Relaxed structures: I4/mmm Ba2PbO4(110) on P3121 GeO2(10-10)

2 cells of Ba2PbO4(110) on 3 of GeO2(10-10), with [1-1-1] along [1-21-3]; the film is strained by +2.9% and +0.6% in the plane and −1.3% along its normal. The learned potential PET-MAD placed the film on the substrate, for up to three pairs of terminations. DFT then relaxed up to 6 Å on each side of the interface, with the rest of the substrate held and the rest of the film rigid, and the same atoms of each slab alone.

The interface (24 Ba, 45 Ge, 138 O and 12 Pb atoms), relaxed in r2SCAN+rVV10:
219
Lattice="4.9275 5.6507 0 -9.855 5.6507 0 0 0 51.2" pbc="T T F"
O -0.936 3.279 6.588
O -6.414 6.126 6.622
O -1.487 6.126 6.622
O 3.441 6.126 6.622
O -5.864 8.929 6.588
O -0.936 8.929 6.588
Ge -0.784 1.817 7.525
Ge -6.486 4.616 7.511
Ge -1.559 4.616 7.511
Ge 3.369 4.616 7.511
Ge -5.712 7.468 7.525
Ge -0.784 7.468 7.525
O 0.864 1.375 7.873
O -4.063 7.026 7.873
O 0.864 7.026 7.873
O -3.207 4.321 8.002
O 1.721 4.321 8.002
O -3.207 9.972 8.002
Ge -8.94 5.577 8.888
Ge -4.013 5.577 8.888
Ge 0.915 5.577 8.888
O -5.634 4.967 9.044
O -0.706 4.967 9.044
O 4.221 4.967 9.044
O -1.467 2.227 9.063
O -6.394 7.878 9.063
O -1.467 7.878 9.063
O -8.238 6.052 10.394
O -3.311 6.052 10.394
O 1.617 6.052 10.394
Ge -2.273 1.804 10.545
Ge -7.2 7.455 10.545
Ge -2.273 7.455 10.545
O -3.22 3.222 10.892
O 1.708 3.222 10.892
O -3.22 8.873 10.892
O -1.168 1.395 11.847
O -6.095 7.046 11.847
O -1.168 7.046 11.847
O -5.486 4.255 12.199
O -0.559 4.255 12.199
O -5.486 9.906 12.199
Ge -3.827 3.767 12.433
Ge 1.1 3.767 12.433
Ge -3.827 9.418 12.433
Ge -6.291 5.651 12.89
Ge -1.364 5.651 12.89
Ge 3.564 5.651 12.89
O -7.95 5.162 13.124
O -3.022 5.162 13.124
O 1.905 5.162 13.124
O -3.632 2.372 13.476
O 1.296 2.372 13.476
O -3.632 8.023 13.476
O -0.737 0.488 14.444
O -5.665 6.139 14.444
O -0.737 6.139 14.444
Ge 0.264 1.884 14.795
Ge -4.664 7.534 14.795
Ge 0.264 7.534 14.795
O -5.665 3.279 15.147
O -0.737 3.279 15.147
O -5.665 8.93 15.147
O -8.559 7.046 16.115
O -3.632 7.046 16.115
O 1.296 7.046 16.115
O -3.022 4.255 16.466
O 1.905 4.255 16.466
O -3.022 9.906 16.466
Ge -6.291 3.767 16.701
Ge -1.364 3.767 16.701
Ge -6.291 9.418 16.701
Ge -8.755 5.651 17.157
Ge -3.827 5.651 17.157
Ge 1.1 5.651 17.157
O -5.486 5.162 17.392
O -0.559 5.162 17.392
O 4.369 5.162 17.392
O -1.168 2.372 17.743
O -6.095 8.023 17.743
O -1.168 8.023 17.743
O -8.129 6.139 18.711
O -3.201 6.139 18.711
O 1.727 6.139 18.711
Ge -2.2 1.884 19.063
Ge -7.128 7.534 19.063
Ge -2.2 7.534 19.063
O -3.201 3.279 19.415
O 1.727 3.279 19.415
O -3.201 8.93 19.415
O -1.168 1.395 20.382
O -6.095 7.046 20.382
O -1.168 7.046 20.382
O -5.486 4.255 20.734
O -0.559 4.255 20.734
O -5.486 9.906 20.734
Ge -3.827 3.767 20.968
Ge 1.1 3.767 20.968
Ge -3.827 9.418 20.968
Ge -6.295 5.639 21.406
Ge -1.364 5.648 21.412
Ge 3.586 5.662 21.428
O -3.026 5.179 21.613
O 1.923 5.173 21.623
O -7.949 5.163 21.653
O -3.622 8.02 21.986
O -3.647 2.397 22.052
O 1.199 2.485 22.161
O -0.651 0.481 22.943
O -5.635 6.124 22.939
O -0.698 6.078 22.964
Ge -4.719 7.571 23.25
Ge 0.242 7.507 23.352
Ge 0.265 1.866 23.507
O -5.755 8.916 23.611
O -0.824 8.862 23.673
O -0.918 2.958 24.178
O -3.021 4.634 24.646
O -8.421 7.013 24.738
O 1.232 6.99 24.705
O -3.817 7.271 24.692
O 1.915 4.134 24.8
Ge -6.241 9.531 25.16
Ge -6.33 3.649 25.271
O -3.115 9.793 25.266
Ge -1.676 3.861 25.461
O 4.27 5.468 25.525
Ge -3.993 5.77 25.539
Ge 1.175 5.484 25.605
O -5.659 5.242 25.727
Ge -8.782 5.649 25.794
O -0.454 5.008 26.073
O -1.175 8.074 26.422
O -5.92 8.734 26.71
O -2.389 3.199 26.907
O 1.991 5.717 27.15
O -3.594 6.22 27.169
O -8.586 5.796 27.512
Ba -3.032 8.639 28.145
Pb 3.295 4.422 28.397
Ba -6.267 6.598 28.424
Ba 0.163 6.997 28.385
Ba -0.477 2.471 28.547
Pb -3.319 4.596 28.592
O -5.403 4.069 28.798
O 1.863 3.116 29.049
O -1.337 5.027 29.067
O -5.119 9.032 29.699
O 3.464 5.95 29.834
O -3.164 2.907 29.931
O -3.801 6.248 29.96
Pb -2.352 1.694 31.448
O -6.653 6.579 31.363
Pb -4.671 7.504 31.412
O -0.352 2.531 31.506
Ba -5.326 3.894 31.527
Ba -9.129 5.407 31.525
Ba 1.997 3.714 31.584
Ba -1.69 5.37 31.61
O 0.682 6.365 31.619
O -2.791 8.547 31.637
O -2.913 3.175 32.966
O -4.148 6.001 32.968
O 3.243 6.001 32.968
O -5.377 8.826 32.966
Ba -0.494 2.545 34.473
O -5.513 3.652 34.472
O 1.879 3.652 34.472
Pb -3.532 4.585 34.472
Pb 3.86 4.585 34.472
O -8.943 5.523 34.469
O -1.551 5.523 34.469
Ba -6.573 6.626 34.474
Ba 0.818 6.626 34.474
Ba -2.958 8.196 34.473
O -2.916 3.175 35.975
O -4.145 6 35.973
O 3.246 6 35.973
O -5.38 8.826 35.975
Pb -2.3 1.759 37.479
O -0.319 2.697 37.476
Ba -5.342 3.801 37.481
Ba 2.05 3.801 37.481
Ba -9.117 5.37 37.481
Ba -1.726 5.37 37.481
O -6.745 6.477 37.48
O 0.647 6.477 37.48
Pb -4.763 7.41 37.479
O -2.783 8.348 37.476
O -2.913 3.175 38.981
O -4.148 6.001 38.983
O 3.243 6.001 38.983
O -5.377 8.826 38.981
Ba -0.5 2.519 40.465
O -5.548 3.731 40.544
O 1.843 3.731 40.544
Pb -3.527 4.569 40.534
Pb 3.864 4.57 40.534
O -8.935 5.495 40.55
O -1.544 5.495 40.55
Ba -6.517 6.543 40.474
Ba 0.874 6.544 40.474
Ba -2.963 8.17 40.465
O -2.829 2.935 41.752
O -5.293 8.585 41.752
O -4.091 5.846 42.22
O 3.3 5.846 42.22
Ba -5.398 3.794 43.436
Ba 1.993 3.794 43.436
Ba -9.096 5.479 43.43
Ba -1.705 5.479 43.43
O -0.288 2.437 43.481
O -6.608 6.385 43.518
O 0.783 6.385 43.518
O -2.751 8.087 43.481
Pb -2.366 1.925 43.579
Pb -4.83 7.576 43.579
O -3.102 3.632 44.573
O -5.566 9.283 44.573

The strained slab of I4/mmm Ba2PbO4(110) alone (24 Ba, 48 O and 12 Pb atoms), relaxed in r2SCAN+rVV10:
84
Lattice="4.9275 5.6507 0 -9.855 5.6507 0 0 0 30.24" pbc="T T F"
O -4.336 6.442 6.529
O 3.055 6.441 6.529
Pb -3.611 4.758 7.544
Pb 3.78 4.758 7.544
O -5.387 3.561 7.625
O 2.004 3.562 7.626
Ba -0.488 2.653 7.678
O -8.926 5.271 7.657
O -1.535 5.271 7.657
Ba -6.629 6.625 7.685
Ba 0.762 6.625 7.684
Ba -2.951 8.304 7.677
O -2.873 3.039 8.912
O -5.336 8.69 8.912
O -4.089 5.778 9.348
O 3.304 5.779 9.348
Pb -2.301 1.749 10.576
O -0.32 2.674 10.558
Ba -5.281 3.717 10.627
Ba 2.11 3.717 10.627
Ba -9.134 5.336 10.63
Ba -1.743 5.336 10.63
O -6.791 6.572 10.579
O 0.6 6.572 10.579
Pb -4.765 7.399 10.576
O -2.784 8.324 10.558
O -2.916 3.179 12.111
O -4.151 6.005 12.114
O 3.24 6.005 12.114
O -5.38 8.83 12.111
Ba -0.497 2.55 13.619
O -5.516 3.656 13.618
O 1.876 3.656 13.618
Pb -3.534 4.589 13.617
Pb 3.857 4.589 13.617
O -8.945 5.527 13.614
O -1.554 5.527 13.614
Ba -6.576 6.631 13.619
Ba 0.815 6.631 13.619
Ba -2.961 8.2 13.619
O -2.919 3.18 15.121
O -4.148 6.005 15.119
O 3.243 6.005 15.119
O -5.383 8.831 15.121
Pb -2.303 1.764 16.624
O -0.322 2.702 16.621
Ba -5.345 3.805 16.626
Ba 2.047 3.805 16.626
Ba -9.12 5.375 16.626
Ba -1.729 5.375 16.626
O -6.747 6.482 16.625
O 0.644 6.482 16.625
Pb -4.766 7.415 16.624
O -2.786 8.353 16.621
O -2.916 3.179 18.126
O -4.151 6.005 18.128
O 3.24 6.005 18.128
O -5.38 8.83 18.126
Ba -0.503 2.523 19.611
Ba -6.52 6.548 19.619
Ba 0.871 6.548 19.619
Ba -2.966 8.174 19.611
O -5.551 3.736 19.69
O 1.84 3.736 19.69
Pb -3.53 4.574 19.68
Pb 3.861 4.574 19.68
O -8.938 5.5 19.695
O -1.547 5.5 19.695
O -2.832 2.939 20.897
O -5.296 8.59 20.897
O -4.094 5.851 21.365
O 3.297 5.851 21.365
O -0.29 2.441 22.627
Ba -5.401 3.798 22.582
Ba 1.991 3.798 22.582
Ba -9.099 5.484 22.575
Ba -1.708 5.484 22.575
O -2.754 8.092 22.627
Pb -2.369 1.929 22.724
O -6.611 6.39 22.664
O 0.78 6.39 22.664
Pb -4.833 7.58 22.724
O -3.105 3.637 23.718
O -5.569 9.287 23.718

The interface (24 Ba, 45 Ge, 138 O and 12 Pb atoms), relaxed in r2SCAN+rVV10:
219
Lattice="4.9275 5.6507 0 -9.855 5.6507 0 0 0 53.76" pbc="T T F"
O 1.283 1.756 7.416
O -3.645 7.407 7.416
O 1.282 7.407 7.416
O -3.048 4.441 7.82
O 1.879 4.442 7.82
O -3.048 10.092 7.82
Ge -8.735 6.028 8.297
Ge -3.807 6.028 8.297
Ge 1.12 6.028 8.297
Ge -6.495 4.082 8.557
Ge -1.567 4.082 8.557
Ge 3.36 4.082 8.557
O -5.455 5.41 8.67
O -0.527 5.41 8.67
O 4.401 5.41 8.67
O -1.136 2.586 9.25
O -6.064 8.236 9.25
O -1.136 8.236 9.25
O -8.028 6.108 9.974
O -3.101 6.108 9.974
O 1.827 6.108 9.974
Ge -2.217 1.862 10.468
Ge -7.145 7.513 10.468
Ge -2.217 7.513 10.468
O -3.201 3.269 10.832
O 1.727 3.269 10.832
O -3.201 8.92 10.832
O -1.175 1.383 11.778
O -6.102 7.033 11.778
O -1.175 7.033 11.778
O -5.481 4.265 12.135
O -0.553 4.265 12.135
O -5.481 9.915 12.135
Ge -3.828 3.767 12.383
Ge 1.099 3.767 12.383
Ge -3.828 9.418 12.383
Ge -6.291 5.651 12.833
Ge -1.364 5.651 12.833
Ge 3.564 5.651 12.833
O -7.95 5.162 13.067
O -3.022 5.162 13.067
O 1.905 5.162 13.067
O -3.632 2.372 13.419
O 1.296 2.372 13.419
O -3.632 8.023 13.419
O -0.737 0.488 14.387
O -5.665 6.139 14.387
O -0.737 6.139 14.387
Ge 0.264 1.884 14.739
Ge -4.664 7.534 14.739
Ge 0.264 7.534 14.739
O -5.665 3.279 15.09
O -0.737 3.279 15.09
O -5.665 8.93 15.09
O -8.559 7.046 16.058
O -3.632 7.046 16.058
O 1.296 7.046 16.058
O -3.022 4.255 16.41
O 1.905 4.255 16.41
O -3.022 9.906 16.41
Ge -6.291 3.767 16.644
Ge -1.364 3.767 16.644
Ge -6.291 9.418 16.644
Ge -8.755 5.651 17.101
Ge -3.827 5.651 17.101
Ge 1.1 5.651 17.101
O -5.486 5.162 17.335
O -0.559 5.162 17.335
O 4.369 5.162 17.335
O -1.168 2.372 17.686
O -6.095 8.023 17.686
O -1.168 8.023 17.686
O -8.129 6.139 18.654
O -3.201 6.139 18.654
O 1.727 6.139 18.654
Ge -2.2 1.884 19.006
Ge -7.128 7.534 19.006
Ge -2.2 7.534 19.006
O -3.201 3.279 19.358
O 1.727 3.279 19.358
O -3.201 8.93 19.358
O -1.168 1.395 20.325
O -6.095 7.046 20.325
O -1.168 7.046 20.325
O -5.486 4.255 20.677
O -0.559 4.255 20.677
O -5.486 9.906 20.677
Ge -3.827 3.767 20.911
Ge 1.1 3.767 20.911
Ge -3.827 9.418 20.911
Ge -6.291 5.651 21.368
Ge -1.364 5.651 21.368
Ge 3.564 5.651 21.368
O -7.95 5.162 21.602
O -3.022 5.162 21.602
O 1.905 5.162 21.602
O -3.632 2.372 21.954
O 1.296 2.372 21.954
O -3.632 8.023 21.954
O -0.712 0.452 22.915
O -5.672 6.163 22.919
O -0.754 6.16 22.918
Ge 0.29 1.835 23.279
Ge -4.633 7.524 23.291
Ge 0.234 7.57 23.254
O -5.636 3.338 23.64
O -5.565 8.978 23.607
O -0.787 3.157 23.682
O 1.33 6.999 24.486
O -8.55 7.025 24.613
O -3.59 7.054 24.603
O 1.982 4.222 24.943
O -3.083 4.28 24.948
O -2.902 9.924 25.113
Ge -1.468 3.692 25.186
Ge -6.194 9.444 25.16
Ge -6.154 3.8 25.253
Ge 1.065 5.597 25.488
Ge -8.671 5.674 25.724
Ge -3.732 5.725 25.738
O -0.547 5.038 25.801
O 4.449 5.161 25.916
O -5.4 5.218 25.97
O -6.029 7.968 26.079
O -0.935 7.969 26.14
O -1.483 2.488 26.462
O 1.47 6.142 27.084
O -2.9 6.142 27.208
O -8.13 6.312 27.266
Ge -2.843 2.087 27.506
Ge -6.868 7.546 27.546
Ge -1.796 7.545 27.627
O -3.897 3.388 28.042
O -2.854 8.751 28.203
O 2.399 3.331 28.365
O -5.851 6.816 28.774
O -0.914 6.936 29.012
O -2.28 1.596 29.083
Ba 0.346 4.776 29.528
Ba -7.217 4.776 29.909
Ba -3.53 6.541 30.068
Pb -3.61 2.963 30.189
Pb -6.55 8.364 30.337
Ba -0.642 0.491 30.483
O -8.315 7.255 30.65
O -4.681 9.331 30.583
O -2.018 4.237 30.654
O -5.033 4.126 31.26
O 2.37 4.332 31.415
O 1.29 7.149 31.723
O -5.713 7.078 31.833
Pb -5.233 5.494 33.131
Pb 2.092 5.563 33.142
O -0.811 0.735 33.163
O -3.207 6.309 33.184
Ba 1.62 1.899 33.301
Ba -2.117 3.633 33.269
O -7.19 4.611 33.308
Ba -0.852 7.528 33.289
Ba -4.609 9.133 33.309
O 0.142 4.749 33.466
O -4.583 4.13 34.679
O 2.809 4.13 34.679
O -5.811 6.955 34.681
O 1.58 6.955 34.681
Ba -0.922 0.679 36.187
O 1.447 1.782 36.182
Pb -3.964 2.72 36.185
O -1.983 3.653 36.185
Ba -7.002 4.76 36.186
Ba 0.389 4.76 36.186
Ba -3.386 6.329 36.187
O -1.017 7.433 36.182
Pb -6.428 8.371 36.185
O -4.447 9.304 36.185
O -4.58 4.129 37.688
O 2.812 4.129 37.688
O -5.814 6.955 37.686
O 1.577 6.955 37.686
O -0.751 0.828 39.193
Ba 1.621 1.934 39.194
Ba -2.154 3.504 39.194
O -7.176 4.607 39.189
O 0.215 4.607 39.189
Pb -5.196 5.545 39.192
Pb 2.195 5.545 39.192
O -3.215 6.478 39.193
Ba -0.843 7.585 39.194
Ba -4.618 9.155 39.194
O -4.583 4.13 40.694
O 2.809 4.13 40.694
O -5.811 6.955 40.696
O 1.58 6.955 40.696
Ba -0.979 0.761 42.187
Pb -3.969 2.735 42.247
Ba -6.996 4.786 42.178
Ba 0.395 4.786 42.178
Ba -3.442 6.412 42.187
Pb -6.433 8.386 42.247
O 1.439 1.81 42.263
O -1.948 3.574 42.257
O -1.024 7.46 42.263
O -4.412 9.224 42.257
O -4.667 4.37 43.465
O 2.725 4.37 43.465
O -5.868 7.109 43.933
O 1.523 7.109 43.933
Ba -2.098 3.511 45.149
Ba -8.254 7.476 45.143
Ba -0.863 7.476 45.143
Ba -4.562 9.162 45.149
O -0.888 0.919 45.231
O -7.208 4.868 45.194
O 0.183 4.868 45.194
O -3.352 6.57 45.231
Pb -5.13 5.38 45.292
Pb 2.261 5.38 45.292
O -4.393 3.672 46.286
O 2.998 3.673 46.286
